Relaxed structures: amorphous SiO2/HfO2 with an oxide layer of 75% Sn and 25% Tl

Each slab has the added oxide between SiO2 below and HfO2 above. Learned potentials melted, quenched and relaxed it. DFT then relaxed only its middle, for up to 12 steps.

A slab (Hf24O109Si24Sn6Tl2), relaxed in r2SCAN:
165
Lattice="10.5 0 0 0 10.5 0 0 0 29" pbc="T T F"
O 8.124 0.929 5.049
O 9.106 3.44 5.249
O 7.974 6.078 5.193
O 0.269 1.223 5.321
O 7.489 8.835 5.266
O 5.513 0.102 5.362
Si 9.298 1.867 5.687
Si 7.098 10.354 5.71
O 2.879 0.58 5.861
Si 7.268 7.373 5.946
O 4.642 2.486 5.954
Si 8.251 4.642 5.971
O 5.643 7.14 5.986
O 1.047 9.253 6.125
Si 1.318 0.357 6.241
Si 4.408 0.924 6.245
O 6.774 4.021 6.171
O 4.247 4.987 6.208
O 2.831 7.26 6.305
Si 5.257 3.793 6.64
Si 4.265 6.544 6.628
Si 1.547 7.996 7.032
O 7.22 0.104 7.322
O 9.171 1.807 7.307
O 0.276 7.023 7.314
O 9.016 5.047 7.36
O 8.074 7.434 7.38
O 4.71 0.629 7.835
O 1.049 0.831 7.778
Si 9.333 6.546 7.934
O 5.75 8.758 8.139
O 5.366 3.629 8.253
O 4.401 6.579 8.25
O 2.059 8.61 8.439
Si 6.03 10.327 8.376
Si 10.263 1.562 8.459
O 2.837 3.448 8.812
O 0.186 3.06 8.908
Si 5.13 7.687 9.154
Si 4.324 3.545 9.469
O 9.374 6.616 9.555
O 9.734 0.659 9.697
Si 1.491 3.502 9.72
O 6.415 0.077 9.918
Si 2.535 8.786 9.952
O 6.262 7.064 10.096
O 4.118 8.52 10.099
O 1.366 5.007 10.253
O 4.569 2.281 10.455
O 4.445 4.838 10.45
O 2.215 10.279 10.45
O 1.86 7.617 10.806
O 1.617 2.43 10.921
O 9.733 8.785 10.957
Si 9.422 7.187 11.086
Si 9.646 10.393 11.136
Si 1.555 6.147 11.378
Si 1.831 0.942 11.516
Si 6.643 10.396 11.524
Si 6.486 7.277 11.69
O 8.213 0.206 11.827
O 8.049 6.934 11.909
Si 4.317 5.117 12.043
O 0.059 6.405 11.972
O 6.276 8.876 12.026
O 0.374 0.447 12.077
Si 4.511 1.994 12.061
O 5.778 1.018 12.323
O 2.824 5.726 12.318
O 3.148 1.179 12.446
O 5.462 6.22 12.432
O 4.382 3.562 12.724
O 8.483 3.922 14.328
O 1.298 4.315 14.274
O 1.493 1.883 14.692
Hf 3.109 3.312 14.803
O 4.499 1.815 14.864
Sn 10.252 3.173 14.863
O 3.863 5.124 15.12
Tl 1.324 6.562 15.236
O 6.8 6.489 15.498
Tl 8.366 9.874 15.477
O 9.818 1.487 15.988
Sn 7.937 4.938 16.019
Sn 5.002 6.091 16.401
Hf 4.683 0.689 16.451
O 9.825 4.292 16.533
O 6.179 9.905 16.525
O 2.799 10.4 16.481
Sn 1.233 1.21 16.585
O 3.381 7.489 16.578
O 2.803 2.913 16.736
O 6.193 4.185 16.675
Hf 2.713 8.739 17.915
O 5.017 1.884 18.007
O 5.5 7.143 18.03
O 0.878 2.455 18.226
O 8.206 5.238 18.182
O 0.881 7.809 18.179
O 0.867 10.358 18.151
O 4.378 4.838 18.321
O 8.174 7.863 18.269
O 7.995 2.685 18.395
O 1.09 5.052 18.387
O 4.454 9.82 18.444
O 8.187 10.338 18.386
Hf 6.458 9.01 18.486
Sn 6.174 3.569 18.599
Sn 2.641 3.796 18.566
Hf 9.741 3.801 18.631
Hf 9.791 8.979 18.784
O 2.986 7.496 19.573
Hf 4.525 0.886 19.848
O 2.904 2.239 19.778
Hf 4.691 6.382 19.834
Hf 8.051 6.447 19.815
Hf 1.132 6.453 19.828
Hf 1.056 1.099 19.887
Hf 8.022 1.229 19.865
O 9.809 2.271 20.107
O 6.177 2.26 20.174
O 6.344 4.993 20.157
O 9.838 7.538 20.186
O 6.346 7.605 20.2
O 6.337 10.248 20.212
O 2.797 5.043 20.332
O 9.776 5.024 20.273
O 9.9 10.247 20.344
O 2.705 10.305 20.32
O 1.062 0.893 21.961
O 4.562 0.9 21.957
O 8.062 0.9 21.959
O 1.066 6.143 21.965
O 4.563 6.152 21.962
O 8.062 6.153 21.965
O 1.063 8.867 22.146
O 1.065 3.617 22.155
O 4.563 3.626 22.158
O 8.066 3.627 22.153
O 4.564 8.874 22.16
O 8.062 8.874 22.158
Hf 2.813 4.739 22.447
Hf 6.314 4.743 22.443
Hf 9.817 4.741 22.446
Hf 2.812 9.988 22.439
Hf 6.312 9.991 22.445
Hf 9.814 9.99 22.44
Hf 1.062 2.15 23.546
Hf 4.562 2.152 23.543
Hf 8.063 2.156 23.542
Hf 1.063 7.405 23.544
Hf 4.562 7.403 23.549
Hf 8.062 7.406 23.549
O 2.812 0.858 23.911
O 6.31 0.863 23.914
O 9.812 0.86 23.913
O 2.816 6.11 23.919
O 6.311 6.112 23.917
O 9.813 6.112 23.918
O 2.811 3.299 23.975
O 6.316 3.303 23.968
O 9.813 3.302 23.972
O 2.808 8.552 23.97
O 6.313 8.554 23.977
O 9.817 8.554 23.969

A slab (Hf24O109Si24Sn6Tl2), relaxed in r2SCAN:
165
Lattice="10.5 0 0 0 10.5 0 0 0 29" pbc="T T F"
O 7.371 4.934 5.142
O 4.651 5.591 5.114
O 2.756 3.813 5.35
O 6.246 7.569 5.328
O 1.428 1.684 5.389
O 9.384 2.866 5.384
Si 6.162 5.963 5.631
O 9.777 0.232 5.653
O 4.251 1.66 5.816
Si 3.29 5.213 5.933
O 2.093 6.323 5.945
Si 10.389 1.69 5.957
Si 2.782 2.344 6.038
O 6.855 2.518 5.994
Si 8.045 3.649 5.97
O 6.211 10.37 5.955
O 8.3 8.687 6.102
O 0.492 8.458 6.292
Si 6.706 8.83 6.274
Si 5.757 1.38 6.429
Si 9.676 9.382 6.537
Si 1.117 7.121 6.983
O 6.214 5.723 7.236
O 8.59 4.231 7.41
O 3.717 4.89 7.463
O 10.267 6.33 7.469
O 10.495 1.789 7.589
O 2.528 2.356 7.657
O 6.161 8.542 7.771
O 5.701 1.542 8.042
O 9.468 9.701 8.108
Si 9.78 4.975 8.235
O 0.676 4.146 8.274
Si 5.046 5.304 8.268
O 2.06 7.514 8.255
Si 1.121 2.605 8.431
O 5.31 3.99 9.168
O 4.972 6.588 9.241
Si 5.299 8.202 9.189
Si 5.803 2.448 9.378
Si 2.21 8.28 9.632
O 3.773 8.749 9.58
O 1.242 9.573 9.598
Si 10.108 9.591 9.583
O 9.604 5.6 9.748
O 7.338 2.644 9.864
O 1.25 2.13 9.957
O 9.587 8.213 10.276
O 9.727 0.429 10.386
O 4.976 1.641 10.477
O 6.181 8.657 10.462
O 1.438 7.162 10.636
Si 10.3 6.799 10.678
Si 0.091 1.665 10.983
O 9.589 2.931 11.143
Si 7.984 2.766 11.341
Si 4.269 1.576 11.941
Tl 3.975 5.43 11.876
O 3.141 0.395 11.961
O 7.704 1.37 12.084
Si 6.128 8.32 12.084
O 7.415 4.022 12.201
O 9.937 6.306 12.184
O 6.713 6.802 12.177
O 0.672 1.284 12.43
O 3.926 3.074 12.401
O 4.626 8.401 12.706
Sn 8.192 5.69 12.905
O 6.984 9.405 12.928
Si 7.81 0.247 13.234
O 5.233 0.92 13.17
O 9.315 10.092 13.225
Si 0.244 0.202 13.55
O 1.323 9.477 13.643
Sn 3.783 9.99 13.634
O 9.479 4.295 14.21
O 1.565 6.859 14.216
O 7.749 1.083 14.645
Tl 5.022 2.979 14.569
Sn 0.755 5.141 14.632
O 8.061 6.701 14.589
O 2.114 3.76 14.795
O 0.146 1.101 14.931
Si 1.623 8.361 14.861
O 3.16 0.952 14.955
O 3.175 8.75 15.194
Hf 8.825 2.46 15.594
Hf 1.814 2.041 15.748
O 0.509 8.665 15.995
O 7.59 4.095 16.155
Sn 8.602 5.864 16.23
O 0.055 3.033 16.44
O 0.098 5.678 16.447
O 8.393 2.014 17.51
O 8.351 7.302 17.583
O 2.311 2.673 17.673
O 2.019 0.033 17.781
O 5.465 2.596 17.92
O 5.539 7.875 17.88
O 2.203 7.964 17.94
Hf 0.479 9.136 17.929
O 5.625 10.341 17.94
O 5.557 5.092 17.997
O 2.238 5.173 18.026
O 9.018 9.945 18.014
Hf 0.501 4.095 18.078
Sn 7.175 3.714 18.205
O 8.99 4.799 18.177
Hf 3.876 9.07 18.235
Sn 7.22 9.009 18.272
Hf 3.894 3.875 18.405
Hf 8.995 1.128 19.337
O 0.21 2.412 19.25
O 0.139 7.638 19.294
Hf 5.553 1.231 19.444
Hf 1.993 1.275 19.398
Hf 8.968 6.437 19.493
Hf 5.58 6.512 19.471
Hf 2.053 6.602 19.454
O 7.331 2.389 19.749
O 3.851 7.692 19.737
O 3.744 2.417 19.777
O 7.327 7.691 19.832
O 0.355 10.429 19.832
O 3.76 10.385 19.816
O 7.241 5.142 19.918
O 0.354 5.202 19.894
O 7.281 10.393 19.896
O 3.84 5.18 19.956
O 5.542 1.05 21.564
O 2.047 1.052 21.57
O 9.05 1.053 21.562
O 2.047 6.3 21.566
O 5.545 6.301 21.566
O 9.048 6.304 21.564
O 2.046 3.778 21.76
O 5.543 3.779 21.755
O 9.044 3.781 21.757
O 2.048 9.027 21.758
O 5.544 9.029 21.762
O 9.047 9.033 21.758
Hf 0.294 4.898 22.05
Hf 7.294 4.898 22.049
Hf 7.295 10.146 22.049
Hf 3.794 4.899 22.051
Hf 0.298 10.149 22.051
Hf 3.795 10.147 22.055
Hf 5.543 2.313 23.145
Hf 9.045 2.312 23.145
Hf 2.045 7.563 23.149
Hf 9.046 7.565 23.146
Hf 2.045 2.314 23.152
Hf 5.545 7.562 23.15
O 0.295 1.024 23.521
O 3.796 1.024 23.524
O 7.296 1.023 23.515
O 0.296 6.275 23.518
O 3.795 6.273 23.521
O 7.297 6.274 23.518
O 0.293 3.464 23.575
O 3.795 3.466 23.577
O 7.292 3.463 23.571
O 0.296 8.716 23.576
O 3.794 8.714 23.582
O 7.295 8.714 23.575

A slab (Hf24O109Si24Sn6Tl2), relaxed in r2SCAN:
165
Lattice="10.5 0 0 0 10.5 0 0 0 30" pbc="T T F"
O 0.847 8.879 5.427
O 0.932 1.259 5.643
O 0.265 6.257 5.754
O 2.784 7.264 5.769
Si 1.23 7.497 6.197
O 1.045 3.868 6.348
Si 0.783 10.255 6.278
O 8.918 4.305 6.416
O 5.348 8.243 6.379
O 4.71 5.647 6.507
Si 4.135 7.156 6.626
Si 10.377 4.962 6.661
Si 1.398 2.364 6.771
O 9.794 10.191 6.874
O 8.168 1.87 6.997
O 2.973 2.084 7.073
O 4.761 0.127 7.163
O 6.418 3.913 7.194
O 2.071 10.156 7.296
Si 7.937 3.423 7.371
Si 5.804 9.42 7.447
O 7.31 9.97 7.379
Si 8.584 0.428 7.621
Si 3.33 0.616 7.703
Si 5.347 4.935 7.822
O 1.03 7.616 7.827
O 0.608 2.029 8.152
O 10.328 5.417 8.223
O 3.703 7.353 8.185
O 4.253 4.157 8.732
O 5.888 6.121 8.845
O 8.192 3.64 8.944
Si 0.256 6.779 8.992
O 5.713 8.797 8.951
O 9.165 0.664 9.143
Si 4.938 7.411 9.241
O 3.46 0.611 9.31
Si 0.005 1.517 9.543
O 9.511 7.566 9.695
O 1.199 6.213 10.192
Si 4.458 3.804 10.328
O 1.17 0.811 10.423
O 10.274 2.811 10.443
Si 7.637 4.175 10.424
O 6.086 3.643 10.518
Si 2.759 1.088 10.618
O 7.912 5.775 10.683
O 3.435 2.59 10.821
O 4.376 7.386 10.754
Si 8.794 7.09 11.107
O 4.024 4.936 11.372
O 3.211 0.021 11.678
O 8.37 3.58 11.778
Si 0.938 5.968 11.782
O 7.877 8.193 11.85
Si 9.949 3.21 11.961
Si 3.956 6.444 12.033
O 10.048 6.766 12.12
O 5.933 9.95 12.085
O 0.527 4.427 12.255
O 2.335 6.444 12.47
Si 4.399 10.121 12.671
Si 7.273 9.378 12.81
O 8.41 0.01 13.053
O 10.126 2.041 13.07
O 5.04 6.478 13.234
O 3.885 8.745 13.296
O 4.404 0.917 13.635
Tl 3.011 3.276 13.626
Si 9.568 0.747 13.959
O 6.756 8.873 14.317
O 0.262 10.202 14.305
Tl 6.63 4.799 14.66
Sn 4.806 7.879 14.838
O 8.931 1.322 15.343
O 6.01 2.309 15.268
O 3.584 6.36 15.293
Sn 4.736 0.785 15.561
O 4.122 9.462 15.908
O 3.197 1.97 16.011
O 9.19 8.469 16.003
Sn 0.475 9.271 16.083
Sn 7.388 8.951 16.41
Sn 7.543 2.067 16.514
O 6.07 7.498 16.524
O 6.438 0.236 16.775
O 1.619 4.115 16.857
Sn 2.682 5.907 16.875
O 1.289 7.557 16.902
O 0.951 0.37 17.024
Si 2.915 3.073 17.126
O 7.194 3.913 17.096
O 4.083 4.197 17.294
O 7.935 1.561 18.418
O 2.469 2.391 18.546
O 7.493 9.123 18.533
Hf 6.058 4.294 18.692
O 5.253 2.23 18.828
O 2.185 5.889 18.769
O 7.33 5.943 18.785
O 4.815 6.03 18.785
O 10.175 9.254 18.812
O 10.399 2.35 18.911
O 10.191 5.772 18.906
O 2.166 9.26 18.89
O 4.971 9.318 18.935
Hf 0.971 0.483 19.01
Hf 6.245 0.443 19.109
Hf 0.878 4.095 19.176
Hf 0.938 7.618 19.165
Hf 6.148 7.564 19.156
O 7.626 3.858 20.092
Hf 8.837 2.21 20.243
Hf 3.726 2.327 20.304
Hf 8.704 5.743 20.282
Hf 8.811 9.248 20.324
O 2.458 0.692 20.443
Hf 3.557 5.828 20.391
Hf 3.523 9.341 20.357
O 2.372 4.045 20.512
O 7.607 0.448 20.586
O 2.374 7.523 20.64
O 7.608 7.589 20.609
O 10.163 0.491 20.731
O 4.917 4.123 20.68
O 4.934 0.585 20.791
O 10.09 4.042 20.798
O 4.909 7.539 20.82
O 10.137 7.559 20.781
O 3.762 2.305 22.446
O 9.009 2.303 22.442
O 3.757 5.797 22.448
O 9.006 5.797 22.45
O 3.76 9.296 22.449
O 9.008 9.294 22.448
O 1.034 2.3 22.643
O 6.286 2.298 22.638
O 6.283 5.797 22.645
O 1.034 9.296 22.646
O 6.284 9.297 22.643
O 1.032 5.799 22.651
Hf 5.172 0.548 22.932
Hf 10.422 0.548 22.929
Hf 5.169 4.047 22.931
Hf 10.419 4.048 22.935
Hf 5.169 7.546 22.932
Hf 10.419 7.548 22.938
Hf 2.507 2.299 24.03
Hf 7.756 2.299 24.026
Hf 2.506 5.797 24.035
Hf 7.754 5.796 24.033
Hf 2.505 9.296 24.033
Hf 7.754 9.296 24.031
O 3.8 0.55 24.401
O 9.048 0.55 24.396
O 3.797 4.047 24.404
O 9.048 4.047 24.407
O 3.797 7.547 24.403
O 9.047 7.548 24.408
O 1.359 0.549 24.456
O 6.609 0.55 24.456
O 1.357 4.046 24.462
O 6.607 4.046 24.456
O 1.357 7.55 24.466
O 6.606 7.548 24.459
